Relaxed structures: P4/nmm NdOBr(001) on P42/mnm TiO2(100)

5 cells of NdOBr(001) on 6 of TiO2(100), with [2-10] along [001]; the film is strained by +1.4% and −1.9% in the plane and +0.8% along its normal. The learned potential PET-MAD placed the film on the substrate, for up to three pairs of terminations. DFT then relaxed up to 6 Å on each side of the interface, with the rest of the substrate held and the rest of the film rigid, and the same atoms of each slab alone.

The interface (30 Br, 30 Nd, 126 O and 48 Ti atoms), relaxed in r2SCAN+rVV10:
234
Lattice="8.8722 0 0 0 9.175 0 0 0 56" pbc="T T F"
O 2.956 1.715 7.224
O 5.913 1.715 7.224
O 8.87 1.715 7.224
O 2.956 6.302 7.224
O 5.913 6.302 7.224
O 8.87 6.302 7.224
Ti 1.475 2.211 8.199
Ti 4.433 2.211 8.199
Ti 7.39 2.211 8.199
Ti 1.475 6.798 8.199
Ti 4.433 6.798 8.199
Ti 7.39 6.798 8.199
O 0.003 3.413 8.981
O 2.96 3.413 8.981
O 5.918 3.413 8.981
O 0.003 8 8.981
O 2.96 8 8.981
O 5.918 8 8.981
O 1.48 1.005 9.567
O 4.437 1.005 9.567
O 7.394 1.005 9.567
O 1.48 5.592 9.567
O 4.437 5.592 9.567
O 7.394 5.592 9.567
Ti 2.948 4.555 10.441
Ti 5.905 4.555 10.441
Ti 8.863 4.555 10.441
Ti 2.948 9.142 10.441
Ti 5.905 9.142 10.441
Ti 8.863 9.142 10.441
O 1.478 3.74 11.336
O 4.436 3.74 11.336
O 7.393 3.74 11.336
O 1.478 8.327 11.336
O 4.436 8.327 11.336
O 7.393 8.327 11.336
O 0.001 1.45 11.85
O 2.958 1.45 11.85
O 5.915 1.45 11.85
O 0.001 6.037 11.85
O 2.958 6.037 11.85
O 5.915 6.037 11.85
Ti 1.479 2.294 12.754
Ti 4.436 2.294 12.754
Ti 7.394 2.294 12.754
Ti 1.479 6.881 12.754
Ti 4.436 6.881 12.754
Ti 7.394 6.881 12.754
O 0 3.192 13.652
O 2.957 3.192 13.652
O 5.915 3.192 13.652
O 0 7.779 13.652
O 2.957 7.779 13.652
O 5.915 7.779 13.652
O 1.479 0.898 14.15
O 4.436 0.898 14.15
O 7.394 0.898 14.15
O 1.479 5.485 14.15
O 4.436 5.485 14.15
O 7.394 5.485 14.15
Ti 0 0 15.048
Ti 2.957 0 15.048
Ti 5.915 0 15.048
Ti 0 4.588 15.048
Ti 2.957 4.588 15.048
Ti 5.915 4.588 15.048
O 1.479 3.689 15.946
O 4.436 3.689 15.946
O 7.394 3.689 15.946
O 1.479 8.277 15.946
O 4.436 8.277 15.946
O 7.394 8.277 15.946
O 0 1.396 16.444
O 2.957 1.396 16.444
O 5.915 1.396 16.444
O 0 5.983 16.444
O 2.957 5.983 16.444
O 5.915 5.983 16.444
Ti 1.479 2.294 17.342
Ti 4.436 2.294 17.342
Ti 7.394 2.294 17.342
Ti 1.479 6.881 17.342
Ti 4.436 6.881 17.342
Ti 7.394 6.881 17.342
O 0 3.192 18.24
O 2.957 3.192 18.24
O 5.915 3.192 18.24
O 0 7.779 18.24
O 2.957 7.779 18.24
O 5.915 7.779 18.24
O 1.479 0.898 18.738
O 4.436 0.898 18.738
O 7.394 0.898 18.738
O 1.479 5.485 18.738
O 4.436 5.485 18.738
O 7.394 5.485 18.738
Ti 0 0 19.636
Ti 2.957 0 19.636
Ti 5.915 0 19.636
Ti 0 4.588 19.636
Ti 2.957 4.588 19.636
Ti 5.915 4.588 19.636
O 1.48 3.728 20.538
O 4.434 3.728 20.534
O 7.394 3.73 20.528
O 1.479 8.313 20.529
O 4.438 8.315 20.533
O 7.391 8.319 20.533
O 5.907 1.436 21.047
O 0.01 1.432 21.054
O 2.955 1.429 21.065
O 0 6.018 21.052
O 2.96 6.015 21.057
O 5.912 6.021 21.055
Ti 1.48 2.271 21.949
Ti 7.392 2.259 21.938
Ti 1.478 6.843 21.942
Ti 7.391 6.856 21.947
Ti 4.437 2.267 21.953
Ti 4.439 6.852 21.951
O 2.959 3.304 22.813
O 5.917 3.304 22.797
O 8.868 3.3 22.802
O 2.963 7.893 22.783
O 5.919 7.886 22.823
O 8.863 7.891 22.791
O 1.477 1.122 23.425
O 4.448 1.105 23.409
O 7.384 1.099 23.37
O 1.478 5.696 23.403
O 4.431 5.698 23.412
O 7.398 5.698 23.394
Ti 2.959 4.499 24.204
Ti 5.912 4.506 24.177
Ti 8.87 4.503 24.177
Ti 0.005 9.097 24.164
Ti 2.959 9.078 24.171
Ti 5.909 9.095 24.205
O 1.471 3.976 25.148
O 4.446 3.961 25.142
O 7.387 4.004 25.146
O 1.479 8.492 25.073
O 4.426 8.552 25.154
O 7.406 8.655 25.186
Br 4.962 1.464 27.892
Br 3.137 5.188 27.928
Br 6.731 6.853 27.904
Br 8.536 3.212 27.985
Br 1.391 8.81 28.04
Nd 7.619 0.524 29.548
Nd 5.844 4.188 29.531
Nd 4.062 7.855 29.535
Nd 2.282 2.353 29.553
Nd 0.514 6.022 29.557
O 3.184 0.521 30.717
O 6.723 2.352 30.715
O 4.067 3.276 30.721
O 1.405 4.191 30.726
O 7.609 5.1 30.739
O 4.951 6.023 30.706
O 2.294 6.941 30.744
O 8.493 7.854 30.722
O 5.837 8.773 30.719
O 0.514 1.437 30.76
Nd 4.952 1.437 31.904
Nd 8.497 3.271 31.917
Nd 3.183 5.106 31.91
Nd 6.72 6.94 31.908
Nd 1.405 8.774 31.911
Br 7.613 0.518 33.436
Br 2.29 2.353 33.436
Br 5.838 4.188 33.436
Br 0.515 6.023 33.436
Br 4.064 7.858 33.436
Br 4.952 1.437 35.573
Br 8.501 3.272 35.573
Br 3.177 5.107 35.573
Br 6.726 6.942 35.573
Br 1.403 8.777 35.573
Nd 7.613 0.52 37.099
Nd 2.289 2.354 37.099
Nd 5.838 4.189 37.099
Nd 0.515 6.024 37.099
Nd 4.064 7.859 37.099
O 3.177 0.519 38.277
O 0.514 1.436 38.293
O 6.726 2.354 38.277
O 4.063 3.271 38.293
O 1.402 4.189 38.277
O 7.612 5.106 38.293
O 4.951 6.024 38.277
O 2.289 6.941 38.293
O 8.5 7.859 38.277
O 5.838 8.776 38.293
Nd 4.952 1.438 39.47
Nd 8.501 3.273 39.47
Nd 3.178 5.108 39.47
Nd 6.727 6.943 39.47
Nd 1.403 8.778 39.47
Br 7.613 0.518 40.996
Br 2.29 2.353 40.996
Br 5.838 4.188 40.996
Br 0.515 6.023 40.996
Br 4.064 7.858 40.996
Br 4.952 1.437 43.134
Br 8.501 3.272 43.134
Br 3.177 5.107 43.134
Br 6.726 6.942 43.134
Br 1.403 8.777 43.134
Nd 7.615 0.522 44.675
Nd 2.292 2.357 44.675
Nd 5.84 4.192 44.675
Nd 0.517 6.027 44.675
Nd 4.066 7.862 44.675
O 3.181 0.52 45.918
O 0.518 1.438 45.926
O 6.73 2.355 45.918
O 4.067 3.273 45.926
O 1.407 4.19 45.918
O 7.616 5.108 45.926
O 4.956 6.025 45.918
O 2.293 6.943 45.926
O 8.505 7.86 45.918
O 5.842 8.778 45.926
Nd 4.955 1.44 47.163
Nd 8.504 3.275 47.163
Nd 3.18 5.11 47.163
Nd 6.729 6.945 47.163
Nd 1.406 8.78 47.163
Br 7.614 0.519 48.796
Br 2.291 2.354 48.796
Br 5.84 4.189 48.796
Br 0.517 6.024 48.796
Br 4.066 7.859 48.796

The strained slab of P4/nmm NdOBr(001) alone (30 Br, 30 Nd and 30 O atoms), relaxed in r2SCAN+rVV10:
90
Lattice="8.8722 0 0 0 9.175 0 0 0 34.56" pbc="T T F"
Br 4.949 1.423 6.914
Br 8.497 3.259 6.914
Br 3.174 5.094 6.914
Br 6.723 6.928 6.914
Br 1.4 8.764 6.914
Nd 7.61 0.507 8.53
Nd 2.287 2.342 8.53
Nd 5.836 4.177 8.53
Nd 0.513 6.012 8.53
Nd 4.061 7.847 8.53
O 3.174 0.507 9.702
O 0.513 1.424 9.721
O 6.723 2.342 9.702
O 4.061 3.259 9.721
O 1.4 4.177 9.702
O 7.61 5.094 9.721
O 4.949 6.012 9.702
O 2.287 6.929 9.721
O 8.498 7.847 9.702
O 5.836 8.764 9.721
Nd 4.949 1.424 10.899
Nd 8.498 3.259 10.899
Nd 3.174 5.094 10.898
Nd 6.723 6.929 10.899
Nd 1.4 8.764 10.899
Br 7.61 0.506 12.431
Br 2.287 2.341 12.431
Br 5.836 4.176 12.431
Br 0.512 6.011 12.431
Br 4.061 7.846 12.431
Br 4.949 1.425 14.569
Br 8.498 3.26 14.569
Br 3.174 5.095 14.569
Br 6.723 6.93 14.569
Br 1.4 8.765 14.569
Nd 7.61 0.508 16.095
Nd 2.287 2.343 16.095
Nd 5.835 4.178 16.095
Nd 0.512 6.013 16.095
Nd 4.061 7.848 16.095
O 3.174 0.508 17.273
O 0.511 1.424 17.288
O 6.723 2.343 17.273
O 4.06 3.259 17.288
O 1.399 4.178 17.273
O 7.609 5.094 17.288
O 4.948 6.013 17.273
O 2.286 6.929 17.288
O 8.497 7.848 17.273
O 5.835 8.764 17.288
Nd 4.949 1.426 18.465
Nd 8.498 3.261 18.465
Nd 3.175 5.096 18.465
Nd 6.724 6.931 18.465
Nd 1.401 8.767 18.465
Br 7.61 0.506 19.992
Br 2.287 2.341 19.992
Br 5.836 4.176 19.992
Br 0.512 6.011 19.992
Br 4.061 7.846 19.992
Br 4.949 1.425 22.13
Br 8.498 3.26 22.13
Br 3.174 5.095 22.13
Br 6.723 6.93 22.13
Br 1.4 8.765 22.13
Nd 7.612 0.51 23.671
Nd 2.289 2.345 23.671
Nd 5.838 4.18 23.671
Nd 0.514 6.015 23.671
Nd 4.063 7.85 23.671
O 3.178 0.508 24.913
O 0.516 1.426 24.922
O 6.727 2.343 24.913
O 4.064 3.261 24.922
O 1.404 4.178 24.913
O 7.613 5.096 24.922
O 4.953 6.013 24.913
O 2.29 6.931 24.922
O 8.502 7.848 24.913
O 5.839 8.766 24.922
Nd 4.952 1.428 26.158
Nd 8.501 3.263 26.158
Nd 3.177 5.098 26.158
Nd 6.726 6.933 26.158
Nd 1.403 8.768 26.158
Br 7.611 0.507 27.792
Br 2.288 2.342 27.792
Br 5.837 4.177 27.792
Br 0.514 6.012 27.792
Br 4.063 7.847 27.792
